Relaxed surfaces of AlRhF6 (R-3)

Miller indices refer to the conventional cell with roughly a = 4.8 Å, c = 13.2 Å. A slab's termination, or an adsorbate's site, needn't be the most stable one. Unless it was free, the lattice is the bulk crystal's, which may come from another functional.

A (11-20) slab (3 Al, 18 F and 3 Rh atoms), relaxed in r2SCAN:
24
Lattice="5.185 0 0 0.6478 7.0703 0 0 0 21.0865" pbc="T T F"
F 1.049 6.374 6.753
F 3.91 4.127 7.227
F 5.281 1.717 7.512
Al 5.123 0.028 8.166
Rh 5.444 3.61 8.168
F 3.529 0.438 8.837
F 5.581 5.44 8.94
F 2.001 3.052 9.111
F 0.955 0.48 9.544
F 4.498 3.039 9.739
F 3.023 5.221 9.889
Rh 2.592 0 10.543
Al 2.916 3.535 10.543
F 2.81 1.849 11.198
F 1.335 4.031 11.347
F 4.877 6.59 11.542
F 3.831 4.018 11.976
F 0.252 1.631 12.146
F 2.304 6.633 12.25
Rh 0.388 3.461 12.918
Al 0.709 7.043 12.92
F 0.552 5.353 13.575
F 1.923 2.943 13.86
F 4.784 0.696 14.334

A (11-20) slab with CO added as an adsorbate (3 Al, 1 C, 18 F, 1 O and 3 Rh atoms), relaxed in r2SCAN with the first 13 atoms held:
26
Lattice="5.185 0 0 0.6478 7.0703 0 0 0 21.0865" pbc="T T F"
F 1.049 6.374 5.503
F 3.91 4.127 5.977
F 5.281 1.717 6.262
Al 5.123 0.028 6.916
Rh 5.444 3.61 6.918
F 3.529 0.438 7.587
F 5.581 5.44 7.69
F 2.001 3.052 7.861
F 0.955 0.48 8.294
F 4.498 3.039 8.489
F 3.023 5.221 8.639
Rh 2.592 0 9.293
Al 2.916 3.535 9.293
F 2.831 1.839 9.953
F 1.398 3.978 10.125
F 4.877 6.582 10.301
F 3.869 4.032 10.725
F 0.202 1.628 10.985
F 2.31 6.655 11.013
Al 0.709 7.018 11.67
Rh 0.334 3.451 11.765
F 0.597 5.339 12.335
F 1.959 2.951 12.607
F 4.782 0.567 13.14
C 4.605 3.108 13.332
O 4.147 3.03 14.359
